Relaxed surfaces of Zr2N (I41/amd)

Miller indices refer to the conventional cell with roughly a = 4.5 Å, c = 9.6 Å. A slab's termination, or an adsorbate's site, needn't be the most stable one. Unless it was free, the lattice is the bulk crystal's, which may come from another functional.

A (100) slab (10 N and 20 Zr atoms), relaxed in r2SCAN:
30
Lattice="4.522 0 0 0 9.6343 0 0 0 24.0439" pbc="T T F"
N 0 0.02 7.393
N 2.261 2.389 7.393
Zr 2.261 0.197 7.591
Zr 0 2.212 7.591
Zr 2.261 4.629 7.586
Zr 0 7.414 7.586
Zr 0 4.974 9.723
Zr 2.261 7.069 9.723
Zr 2.261 2.531 9.777
N 2.261 4.799 9.772
N 0 7.244 9.772
Zr 0 9.512 9.777
Zr 2.261 0.175 12.022
Zr 0 2.234 12.022
N 2.261 2.422 12.022
Zr 2.261 4.639 12.022
Zr 0 7.403 12.022
N 0 9.621 12.022
Zr 2.261 2.531 14.267
N 2.261 4.799 14.272
Zr 0 4.974 14.321
Zr 2.261 7.069 14.321
N 0 7.244 14.272
Zr 0 9.512 14.267
Zr 2.261 0.197 16.453
Zr 0 2.212 16.453
Zr 2.261 4.629 16.458
Zr 0 7.414 16.458
N 0 0.02 16.651
N 2.261 2.389 16.651

A (101) slab (8 N and 16 Zr atoms), relaxed in r2SCAN:
24
Lattice="4.522 0 0 -2.261 5.3214 0 0 0 30.2072" pbc="T T F"
Zr 2.261 1.516 7.627
N 2.261 3.428 8.425
Zr 0 3.482 8.639
Zr 0 0.101 9.379
N 2.261 0.274 9.424
Zr 2.261 2.284 10.483
Zr 0 4.773 11.572
N 2.261 1.472 12.567
Zr 0 1.634 12.62
Zr 2.261 3.511 13.503
N 0 3.667 13.57
Zr 2.261 0.371 14.519
Zr 0 2.846 15.688
N 0 4.871 16.637
Zr 2.261 5.027 16.704
Zr 2.261 1.583 17.587
N 0 1.745 17.641
Zr 0 3.764 18.635
Zr 0 0.933 19.724
N 0 2.942 20.783
Zr 2.261 3.115 20.828
Zr 0 5.056 21.568
N 2.261 5.11 21.783
Zr 0 1.7 22.581

A (001) slab (6 N and 12 Zr atoms), relaxed in r2SCAN:
18
Lattice="4.522 0 0 0 4.522 0 0 0 27.3803" pbc="T T F"
N 0 2.261 7.574
Zr 0 0 7.731
Zr 2.261 2.261 7.909
Zr 0 2.261 9.965
N 2.261 2.261 10.111
Zr 2.261 0 10.201
Zr 2.261 2.261 12.324
N 2.261 0 12.485
Zr 0 0 12.646
Zr 2.261 0 14.734
N 0 0 14.895
Zr 0 2.261 15.057
Zr 0 0 17.179
N 0 2.261 17.269
Zr 2.261 2.261 17.415
Zr 0 2.261 19.472
Zr 2.261 0 19.65
N 2.261 2.261 19.806

A (211) slab (12 N and 24 Zr atoms), relaxed in r2SCAN:
36
Lattice="5.7818 0 0 0.4768 8.608 0 0 0 26.3108" pbc="T T F"
Zr 5.1 1.944 7.762
N 1.117 2.978 8.086
Zr 4.498 7.514 8.108
N 0.077 0.063 8.434
Zr 2.799 4.232 8.377
Zr 1.976 1.149 8.928
Zr 1.557 6.9 9.4
Zr 0.294 3.834 9.947
N 3.452 8 9.94
N 2.226 4.933 10.383
Zr 4.835 0.53 10.487
Zr 4.101 6.075 10.882
Zr 3.252 3.183 11.425
N 5.125 4.357 11.924
Zr 2.168 0.106 11.954
Zr 1.217 5.512 12.349
N 4.008 1.293 12.437
Zr 5.879 2.438 12.845
Zr 5.515 8.148 13.466
N 1.128 0.685 13.874
Zr 4.396 5.073 13.962
Zr 2.968 1.871 14.357
N 0.488 6.229 14.387
Zr 2.36 7.402 14.886
Zr 1.512 4.511 15.428
Zr 0.301 1.448 15.824
N 3.387 5.652 15.928
N 2.161 2.586 16.37
Zr 5.319 6.752 16.364
Zr 4.056 3.685 16.911
Zr 3.16 0.828 17.383
N 5.059 1.914 17.877
Zr 2.814 6.353 17.934
Zr 1.115 3.072 18.203
N 4.496 7.608 18.225
Zr 0.036 0.034 18.549

A (301) slab (14 N and 28 Zr atoms), relaxed in r2SCAN:
42
Lattice="4.522 0 0 -2.261 14.6273 0 0 0 25" pbc="T T F"
Zr 0 7.576 7.556
N 0 9.668 7.774
Zr 2.261 9.77 8.036
N 2.261 11.977 8.155
Zr 0 11.77 8.307
Zr 2.261 14.125 8.672
Zr 2.261 2.161 9.07
N 2.261 4.371 9.258
Zr 0 4.511 9.403
Zr 2.261 6.595 9.62
N 0 6.773 9.589
Zr 0 9.05 10.087
Zr 2.261 11.709 10.526
Zr 0 14.091 10.85
N 2.261 13.92 10.876
Zr 0 1.529 11.142
N 2.261 1.693 11.21
Zr 2.261 3.902 11.569
Zr 0 6.593 11.908
N 0 8.805 12.306
Zr 2.261 8.986 12.311
Zr 0 11.032 12.689
N 2.261 11.214 12.694
Zr 2.261 13.426 13.092
Zr 2.261 1.49 13.431
N 2.261 3.699 13.79
Zr 0 3.863 13.858
N 0 6.099 14.124
Zr 2.261 5.927 14.15
Zr 0 8.31 14.474
Zr 2.261 10.968 14.913
N 2.261 13.246 15.411
Zr 0 13.424 15.38
Zr 0 0.881 15.597
N 2.261 1.02 15.742
Zr 2.261 3.23 15.93
Zr 0 5.893 16.328
Zr 2.261 8.249 16.693
N 0 8.042 16.845
Zr 0 10.249 16.964
N 2.261 10.351 17.226
Zr 2.261 12.442 17.444

A (305) slab (18 N and 36 Zr atoms), relaxed in r2SCAN:
54
Lattice="4.522 0 0 -2.261 18.3479 0 0 0 26.3675" pbc="T T F"
Zr 0.001 6.063 7.619
Zr 0.001 2.806 7.756
N 2.269 2.531 7.915
N 0.001 7.726 8.9
Zr 2.261 11.138 8.894
N 0.001 4.382 9.132
Zr 2.262 4.398 9.052
Zr 2.262 7.709 9.112
Zr 2.259 1.076 9.408
Zr -0.001 16.205 9.932
N 2.261 12.814 10.064
Zr 0 9.406 10.32
Zr 0 12.812 10.281
N 2.261 9.552 10.382
Zr 0.001 6.097 10.609
Zr 0 3.048 11.02
N 0 17.934 11.164
Zr 2.26 18.091 11.286
Zr 2.261 14.531 11.432
N 0 14.715 11.506
Zr 2.261 11.284 11.87
Zr 2.261 8.261 12.276
N 0 4.8 12.452
Zr 2.261 4.944 12.536
Zr 2.26 1.362 12.558
N -0.001 1.525 12.678
Zr 0 16.445 12.942
Zr 0 13.404 13.425
N 2.262 9.977 13.69
Zr 0 6.558 13.831
Zr 0.001 10.14 13.809
N 2.261 6.701 13.916
Zr 0 3.24 14.091
Zr 0 0.217 14.497
N 0 15.134 14.861
Zr 2.261 15.319 14.936
Zr 2.262 11.758 15.081
N 0 11.915 15.203
Zr 2.261 8.453 15.348
Zr 2.26 5.404 15.758
N 0 1.95 15.986
Zr 2.261 2.095 16.047
Zr 0 17.038 16.086
N 2.261 17.035 16.303
Zr 0.001 13.644 16.436
Zr 0.002 10.425 16.959
N 2.26 7.119 17.235
Zr -0.001 3.792 17.256
Zr -0.001 7.103 17.315
Zr 0 0.363 17.474
N 2.26 3.775 17.467
N -0.008 8.97 18.452
Zr 2.26 8.696 18.612
Zr 2.26 5.439 18.748

A (213) slab (14 N and 28 Zr atoms), relaxed in r2SCAN:
42
Lattice="5.7818 0 0 1.7683 9.9556 0 0 0 26.551" pbc="T T F"
Zr 3.963 6.475 7.775
N 2.96 1.354 7.855
Zr 6.689 8.041 8.22
Zr 3.743 9.539 8.207
Zr 4.834 1.313 8.599
N 5.798 6.144 8.828
Zr 2.202 2.728 9.233
N 2.892 7.661 9.219
Zr 5.065 4.258 9.764
Zr 1.86 5.838 10.057
N 4.031 2.339 10.425
Zr 4.751 7.378 10.484
N 1.149 3.894 10.909
Zr 2.173 8.887 10.977
Zr 3.306 0.416 11.403
Zr 5.901 2.027 11.646
Zr 2.985 3.534 12.134
N 4.017 8.549 12.228
N 5.154 0.123 12.617
Zr 6.137 5.018 12.752
Zr 3.243 6.617 13.166
Zr 5.906 8.19 13.385
Zr 3.013 9.788 13.799
N 2.227 4.728 13.934
N 5.132 6.257 14.323
Zr 4.396 1.317 14.417
Zr 1.48 2.824 14.905
Zr 4.075 4.434 15.148
N 0.45 0.957 15.642
Zr 1.194 5.92 15.574
N 3.35 2.511 16.126
Zr 4.399 7.429 16.067
Zr 7.29 8.969 16.494
Zr 2.316 0.593 16.787
Zr 5.179 2.123 17.318
N 6.257 7.146 17.332
N 3.352 8.662 17.723
Zr 2.547 3.538 17.952
Zr 5.407 5.268 18.344
Zr 2.461 6.765 18.331
N 4.421 3.497 18.696
Zr 5.187 8.332 18.776

A (312) slab (16 N and 32 Zr atoms), relaxed in r2SCAN:
48
Lattice="5.7818 0 0 -1.2915 12.4278 0 0 0 25.8707" pbc="T T F"
Zr 0.6 3.621 7.644
Zr 1.599 6.619 7.716
N 2.366 4.636 8.131
N 3.396 7.569 8.233
Zr -0.719 8.743 8.729
Zr 4.216 5.604 8.777
Zr 3.24 2.695 9.016
Zr 0.899 12.038 8.971
N 4.031 0.653 9.488
N 5.216 3.725 9.488
Zr 0.124 1.702 10.147
Zr 1.282 4.845 10.227
Zr 2.532 8.103 10.207
Zr 3.76 11.22 10.171
N 4.455 9.13 10.816
N -0.144 12.242 10.866
Zr 0.551 10.19 11.46
Zr 3.018 0.842 11.584
Zr 4.419 4.12 11.605
Zr -0.297 7.248 11.596
N 1.578 8.329 12.221
N 0.466 5.213 12.287
Zr 2.328 6.286 12.892
Zr 3.447 9.405 12.865
Zr 0.398 0.187 13.006
Zr 1.517 3.307 12.979
N 2.266 1.264 13.65
N 3.379 4.379 13.584
Zr 4.142 2.345 14.275
Zr 5.208 5.472 14.266
Zr 0.826 8.75 14.286
Zr 2.002 11.83 14.41
N 2.697 9.778 15.005
N 5.171 0.462 15.054
Zr 2.562 4.747 15.644
Zr 1.312 1.489 15.664
Zr 3.72 7.89 15.724
Zr 4.575 10.8 15.7
N 4.41 5.867 16.383
N -0.187 8.94 16.382
Zr 0.604 6.897 16.855
Zr 1.654 9.982 16.9
Zr 4.563 0.849 17.141
Zr -0.371 3.988 17.093
N 0.448 2.023 17.638
N 1.479 4.956 17.74
Zr 2.245 2.973 18.154
Zr 3.245 5.972 18.227

A (102) slab (14 N and 28 Zr atoms), relaxed in r2SCAN:
42
Lattice="4.522 0 0 0 13.2141 0 0 0 26.5393" pbc="T T F"
Zr 2.261 0.349 7.621
N 0 0.069 7.745
Zr 2.261 3.598 7.744
Zr 0 1.828 9.049
N 2.261 1.809 9.121
Zr 0 11.729 9.139
N 2.261 5.139 9.151
Zr 0 5.113 9.355
Zr 0 8.495 9.351
Zr 2.261 3.396 10.737
Zr 2.261 6.696 10.686
N 0 10.116 10.738
N 0 6.871 10.782
Zr 2.261 0.331 10.902
Zr 2.261 10.24 10.894
Zr 0 11.737 12.308
Zr 0 8.483 12.351
N 2.261 11.878 12.444
N 2.261 1.956 12.47
Zr 0 2.087 12.561
Zr 0 5.417 12.557
Zr 2.261 0.268 13.982
Zr 2.261 3.599 13.979
N 0 3.729 14.069
N 0 7.022 14.095
Zr 2.261 7.162 14.231
Zr 2.261 10.417 14.189
Zr 0 5.355 15.637
Zr 0 8.659 15.645
Zr 0 2.289 15.803
N 2.261 8.783 15.801
N 2.261 12.028 15.757
Zr 0 12.204 15.854
Zr 2.261 0.573 17.184
Zr 2.261 10.405 17.188
N 0 0.547 17.388
N 0 3.876 17.419
Zr 2.261 7.17 17.401
Zr 2.261 3.857 17.491
Zr 0 2.087 18.795
N 2.261 5.616 18.794
Zr 0 5.336 18.918

A (314) slab (18 N and 36 Zr atoms), relaxed in r2SCAN with the first 23 atoms held:
54
Lattice="5.7818 0 0 -2.2451 13.8554 0 0 0 26.595" pbc="T T F"
Zr 1.866 5.427 11.103
N 4.013 1.927 11.189
Zr -1.866 12.283 11.275
Zr -1.025 6.903 11.717
N 1.123 3.403 11.804
Zr 1.025 13.759 11.89
Zr 0.098 1.451 12.332
N 0 11.807 12.418
Zr 2.147 8.307 12.505
Zr 2.989 2.927 12.947
N 2.891 13.282 13.033
Zr -0.744 9.783 13.119
N 4.013 7.83 13.648
Zr 1.866 11.33 13.562
Zr 0.379 4.331 13.734
Zr -1.025 12.806 14.177
Zr 3.27 5.807 14.349
N 1.123 9.306 14.263
Zr 0.098 7.354 14.791
N 2.245 3.854 14.878
Zr 4.392 0.355 14.964
Zr 2.989 8.83 15.406
N -0.646 5.33 15.492
Zr -0.016 10.181 7.764
N 3.564 13.614 7.873
Zr 2.837 11.708 8.142
N 2.94 1.245 8.508
Zr -0.304 13.305 8.478
N 1.786 9.777 8.723
Zr 4.063 6.277 8.939
Zr 4.841 1.02 9.174
N -1.112 11.297 9.308
Zr 0.925 7.899 9.589
N 0.036 5.845 9.932
Zr 3.646 9.334 9.888
Zr 2.203 2.446 9.992
N 2.888 7.33 10.515
Zr 0.776 10.935 10.501
Zr 5.058 3.882 10.697
Zr 1.507 1.831 15.602
Zr 4.102 3.394 16.029
Zr 0.37 10.243 16.12
N -1.773 13.767 16.165
Zr 1.198 4.873 16.612
N 3.352 1.398 16.746
Zr 3.274 11.747 16.83
Zr 0.17 13.216 17.172
N 2.248 9.777 17.299
Zr 4.282 6.236 17.38
Zr 5.125 0.973 17.743
Zr 1.4 7.807 18.003
N -0.641 11.27 17.961
Zr 4.221 9.271 18.293
Zr 1.182 10.694 18.925

A (105) slab (12 N and 24 Zr atoms), relaxed in r2SCAN:
36
Lattice="4.522 0 0 -2.261 12.2884 0 0 0 24.8822" pbc="T T F"
Zr 0 2.785 7.631
N 0 7.837 7.987
Zr 2.261 8.124 8.013
N 0 0.751 8.18
Zr 2.261 0.774 8.34
Zr 0 5.871 8.677
Zr 2.261 11.135 9.306
N 0 3.815 9.538
Zr 2.261 3.788 9.71
Zr 0 8.937 9.887
N 2.261 8.917 9.953
Zr 0 1.678 10.401
Zr 2.261 6.843 11.031
N 2.261 11.912 11.373
Zr 0 11.995 11.456
Zr 0 4.635 11.63
N 2.261 4.722 11.784
Zr 2.261 9.765 12.053
Zr 2.261 2.701 12.829
N 2.261 7.744 13.098
Zr 0 7.831 13.252
Zr 0 0.471 13.426
N 2.261 0.553 13.509
Zr 2.261 5.623 13.851
Zr 0 10.788 14.482
N 2.261 3.549 14.929
Zr 0 3.529 14.995
Zr 2.261 8.678 15.172
N 0 8.651 15.345
Zr 2.261 1.331 15.576
Zr 0 6.595 16.206
Zr 2.261 11.692 16.542
N 0 11.715 16.702
Zr 2.261 4.342 16.869
N 0 4.629 16.896
Zr 0 9.681 17.252

A (323) slab (18 N and 36 Zr atoms), relaxed in r2SCAN:
54
Lattice="8.6212 0 0 -4.1973 9.7801 0 0 0 25.2221" pbc="T T F"
Zr 6.547 4.658 7.702
N -4.071 9.559 7.883
Zr 3.492 5.742 8.039
Zr 0.265 7.022 8.148
Zr -2.909 7.945 8.286
N -0.873 3.162 8.463
Zr 2.743 8.823 8.639
N 4.778 4.044 8.657
Zr 3.829 0.091 9.041
Zr 0.455 1.501 8.956
Zr 5.99 2.387 9.548
N 4.036 7.174 9.581
Zr 3.089 3.198 9.837
N 0.87 8.236 9.861
Zr -0.024 4.345 10.133
Zr 5.247 5.474 10.483
N 4.288 1.519 10.714
Zr 2.129 6.57 10.684
N 1.162 2.613 10.897
Zr -0.82 7.354 11.09
Zr 4.67 8.355 11.372
Zr 1.362 9.67 11.518
Zr 2.381 0.922 11.701
N 0.444 5.681 11.901
Zr -0.523 1.727 12.178
N -2.676 6.715 12.224
Zr 4.952 2.743 12.554
Zr 1.731 4.024 12.668
N 0.737 0.052 12.998
Zr -1.415 5.041 13.044
N 6.239 1.087 13.321
Zr 4.302 5.846 13.521
Zr 1.123 6.878 13.704
Zr -2.185 8.193 13.85
Zr 3.305 9.194 14.132
N 5.521 4.155 14.325
Zr 4.553 0.198 14.538
N 2.395 5.249 14.508
Zr 1.435 1.293 14.739
Zr 6.706 2.423 15.089
Zr 3.593 3.57 15.386
N 1.616 8.311 15.361
N -1.55 9.374 15.641
Zr 0.692 4.38 15.674
Zr 2.853 6.676 16.181
Zr 6.227 5.266 16.266
N 1.904 2.724 16.565
Zr -0.258 7.725 16.583
N -1.066 3.605 16.759
Zr -3.227 8.603 16.936
Zr 2.22 9.525 17.074
Zr 3.191 1.026 17.183
N -2.065 6.989 17.339
Zr 0.135 2.11 17.52
